Relaxed structures from a DFT study of CH3N adsorbed on Al-terminated Al3Ta(110)

They can include metastable forms and reference structures, such as a clean host or a free molecule. Learned potentials proposed many of the starting structures, and made any amorphous part.

A slab (Al66CH3NTa18), relaxed in rev-vdW-DF2 with the first 48 atoms held:
89
Lattice="10.8783 0 0 -2.7196 12.8247 0 0 0 25" pbc="T T F"
Al 1.36 2.138 6
Al 4.079 2.138 6
Al 6.799 2.138 6
Al 9.518 2.138 6
Al -1.36 6.412 6
Al 1.36 6.412 6
Al 4.079 6.412 6
Al 6.799 6.412 6
Al -1.36 10.687 6
Al 1.36 10.687 6
Al 4.079 10.687 6
Al 6.799 10.687 6
Al 0 0 7.36
Ta 2.72 0 7.36
Al 5.439 0 7.36
Ta 8.159 0 7.36
Ta 0 4.275 7.36
Al 2.72 4.275 7.36
Ta 5.439 4.275 7.36
Al 8.159 4.275 7.36
Al 0 8.55 7.36
Ta 2.72 8.55 7.36
Al 5.439 8.55 7.36
Ta 8.159 8.55 7.36
Al 1.36 2.138 8.72
Al 4.079 2.138 8.72
Al 6.799 2.138 8.72
Al 9.518 2.138 8.72
Al -1.36 6.412 8.72
Al 1.36 6.412 8.72
Al 4.079 6.412 8.72
Al 6.799 6.412 8.72
Al -1.36 10.687 8.72
Al 1.36 10.687 8.72
Al 4.079 10.687 8.72
Al 6.799 10.687 8.72
Ta 0 0 10.079
Al 2.72 0 10.079
Ta 5.439 0 10.079
Al 8.159 0 10.079
Al 0 4.275 10.079
Ta 2.72 4.275 10.079
Al 5.439 4.275 10.079
Ta 8.159 4.275 10.079
Ta 0 8.55 10.079
Al 2.72 8.55 10.079
Ta 5.439 8.55 10.079
Al 8.159 8.55 10.079
Al 1.357 2.132 11.409
Al 4.081 2.133 11.409
Al 6.8 2.135 11.408
Al 9.517 2.133 11.411
Al -1.355 6.41 11.414
Al 1.367 6.417 11.438
Al 4.072 6.418 11.438
Al 6.793 6.41 11.415
Al -1.361 10.69 11.409
Al 1.36 10.678 11.414
Al 4.079 10.678 11.414
Al 6.799 10.69 11.407
Ta 2.722 0.002 12.793
Ta -0.001 4.263 12.781
Ta 5.438 4.26 12.78
Ta 8.16 8.571 12.771
Ta 5.436 12.819 12.784
Al 2.719 4.246 12.934
Ta 2.719 8.514 12.86
Al 8.158 4.273 13.005
Al -0.021 8.545 12.993
Al 5.46 8.543 12.993
Al 2.721 12.817 13.004
Al 8.156 12.823 12.996
Al 6.8 2.13 14.044
Al 9.518 2.133 14.046
Al -1.36 10.692 14.047
Al 6.798 10.689 14.045
Al 1.35 2.129 14.058
Al 4.086 2.126 14.055
Al 1.225 6.348 14.085
Al 4.214 6.349 14.086
Al 6.838 6.426 14.057
Al 9.479 6.427 14.058
Al 1.358 10.688 14.056
Al 4.082 10.686 14.055
N 2.719 7.205 14.813
C 2.717 7.814 16.152
H 1.825 8.45 16.296
H 3.604 8.458 16.296
H 2.721 7.04 16.94

A slab (Al66CH3NTa18), relaxed in rev-vdW-DF2 with the first 48 atoms held:
89
Lattice="10.8783 0 0 -2.7196 12.8247 0 0 0 25" pbc="T T F"
Al 1.36 2.138 6
Al 4.079 2.138 6
Al 6.799 2.138 6
Al 9.518 2.138 6
Al -1.36 6.412 6
Al 1.36 6.412 6
Al 4.079 6.412 6
Al 6.799 6.412 6
Al -1.36 10.687 6
Al 1.36 10.687 6
Al 4.079 10.687 6
Al 6.799 10.687 6
Al 0 0 7.36
Ta 2.72 0 7.36
Al 5.439 0 7.36
Ta 8.159 0 7.36
Ta 0 4.275 7.36
Al 2.72 4.275 7.36
Ta 5.439 4.275 7.36
Al 8.159 4.275 7.36
Al 0 8.55 7.36
Ta 2.72 8.55 7.36
Al 5.439 8.55 7.36
Ta 8.159 8.55 7.36
Al 1.36 2.138 8.72
Al 4.079 2.138 8.72
Al 6.799 2.138 8.72
Al 9.518 2.138 8.72
Al -1.36 6.412 8.72
Al 1.36 6.412 8.72
Al 4.079 6.412 8.72
Al 6.799 6.412 8.72
Al -1.36 10.687 8.72
Al 1.36 10.687 8.72
Al 4.079 10.687 8.72
Al 6.799 10.687 8.72
Ta 0 0 10.079
Al 2.72 0 10.079
Ta 5.439 0 10.079
Al 8.159 0 10.079
Al 0 4.275 10.079
Ta 2.72 4.275 10.079
Al 5.439 4.275 10.079
Ta 8.159 4.275 10.079
Ta 0 8.55 10.079
Al 2.72 8.55 10.079
Ta 5.439 8.55 10.079
Al 8.159 8.55 10.079
Al 1.363 2.143 11.409
Al 4.081 2.142 11.41
Al 6.797 2.14 11.408
Al 9.517 2.142 11.409
Al -1.36 6.421 11.414
Al 1.361 6.41 11.409
Al 4.079 6.41 11.407
Al 6.799 6.422 11.414
Al -1.368 10.682 11.438
Al 1.355 10.69 11.414
Al 4.085 10.69 11.415
Al 6.806 10.682 11.437
Ta 2.72 0.012 12.781
Ta 8.159 0.015 12.78
Ta -0.003 4.273 12.793
Ta 5.442 4.28 12.784
Ta 2.718 8.529 12.771
Al 0.001 0.029 12.933
Ta 8.159 8.586 12.861
Al 5.439 0.002 13.005
Al 2.722 4.277 12.996
Al 8.157 4.283 13.003
Al 0.021 8.554 12.993
Al 5.418 8.556 12.994
Al 4.08 2.142 14.046
Al 6.798 2.145 14.044
Al 1.36 6.408 14.047
Al 4.08 6.41 14.045
Al 1.369 2.146 14.057
Al 9.512 2.149 14.055
Al -1.358 6.412 14.056
Al 6.796 6.413 14.054
Al 1.399 10.672 14.057
Al 4.04 10.673 14.057
Al -1.225 10.751 14.085
Al 6.664 10.751 14.085
N 8.159 9.896 14.812
C 8.16 9.286 16.152
H -1.83 8.645 16.294
H 7.269 8.647 16.297
H 8.162 10.06 16.94

A slab (Al66CH3NTa18), relaxed in rev-vdW-DF2 with the first 48 atoms held:
89
Lattice="10.8783 0 0 -2.7196 12.8247 0 0 0 25" pbc="T T F"
Al 1.36 2.138 6
Al 4.079 2.138 6
Al 6.799 2.138 6
Al 9.518 2.138 6
Al -1.36 6.412 6
Al 1.36 6.412 6
Al 4.079 6.412 6
Al 6.799 6.412 6
Al -1.36 10.687 6
Al 1.36 10.687 6
Al 4.079 10.687 6
Al 6.799 10.687 6
Al 0 0 7.36
Ta 2.72 0 7.36
Al 5.439 0 7.36
Ta 8.159 0 7.36
Ta 0 4.275 7.36
Al 2.72 4.275 7.36
Ta 5.439 4.275 7.36
Al 8.159 4.275 7.36
Al 0 8.55 7.36
Ta 2.72 8.55 7.36
Al 5.439 8.55 7.36
Ta 8.159 8.55 7.36
Al 1.36 2.138 8.72
Al 4.079 2.138 8.72
Al 6.799 2.138 8.72
Al 9.518 2.138 8.72
Al -1.36 6.412 8.72
Al 1.36 6.412 8.72
Al 4.079 6.412 8.72
Al 6.799 6.412 8.72
Al -1.36 10.687 8.72
Al 1.36 10.687 8.72
Al 4.079 10.687 8.72
Al 6.799 10.687 8.72
Ta 0 0 10.079
Al 2.72 0 10.079
Ta 5.439 0 10.079
Al 8.159 0 10.079
Al 0 4.275 10.079
Ta 2.72 4.275 10.079
Al 5.439 4.275 10.079
Ta 8.159 4.275 10.079
Ta 0 8.55 10.079
Al 2.72 8.55 10.079
Ta 5.439 8.55 10.079
Al 8.159 8.55 10.079
Al 1.362 2.135 11.416
Al 9.515 2.135 11.416
Al -1.358 6.418 11.407
Al 1.358 6.422 11.409
Al 4.077 6.417 11.407
Al 6.8 6.412 11.406
Al -1.363 10.687 11.408
Al 1.36 10.7 11.404
Al 4.078 10.699 11.405
Al 6.801 10.686 11.408
Al 4.085 2.113 11.461
Al 6.792 2.114 11.459
Ta 5.438 4.301 12.745
Ta 0 4.293 12.789
Ta 8.16 8.546 12.791
Ta 2.715 8.573 12.798
Ta -0.033 12.805 12.761
Ta 5.47 12.809 12.761
Al -0.001 0.004 13.011
Al 2.715 4.312 12.985
Al 8.162 4.308 12.978
Al -0.003 8.556 12.981
Al 5.44 8.556 12.985
Al 5.439 0.102 13.22
Al -1.36 6.42 14.049
Al 4.085 6.422 14.047
Al 6.784 6.415 14.043
Al -1.372 10.69 14.043
Al 1.348 10.705 14.036
Al 4.093 10.707 14.034
Al 6.804 10.692 14.041
Al 1.341 2.123 14.06
Al 9.539 2.123 14.059
Al 1.365 6.427 14.051
Al 4.013 2.239 14.154
Al 6.861 2.24 14.154
N 5.437 1.365 14.989
C 5.436 0.537 16.189
H 1.825 12.706 16.23
H 3.612 12.712 16.237
H 5.43 1.163 17.098
